Relaxed structures: F-43m AlAs(110) on Pm-3m SrTiO3(110)

1 cell of AlAs(110) on 1 of SrTiO3(110), with [1-10] along [001]; the film is strained by −2.6% and −2.6% in the plane and +1.7% along its normal. The learned potential PET-MAD placed the film on the substrate, for up to three pairs of terminations. DFT then relaxed up to 6 Å on each side of the interface, with the rest of the substrate held and the rest of the film rigid, and the same atoms of each slab alone.

The strained slab of F-43m AlAs(110) alone (9 Al and 9 As atoms), relaxed in r2SCAN+rVV10:
18
Lattice="3.902 0 0 0 5.5182 0 0 0 30.24" pbc="T T F"
As 0.053 1.517 6.71
Al 2.004 2.702 7.414
Al 0.054 0.392 8.899
As 2.005 4.478 9.033
As 0.054 1.682 11.011
Al 2.005 3.114 11.066
Al 0.053 0.371 13.079
As 2.005 4.471 13.079
As 0.054 1.712 15.117
Al 2.004 3.13 15.117
Al 0.053 0.371 17.155
As 2.005 4.471 17.155
As 0.056 1.679 19.217
Al 2.006 3.107 19.162
As 2.009 4.471 21.188
Al 0.059 0.382 21.332
Al 2.003 2.679 22.794
As 0.053 1.511 23.51
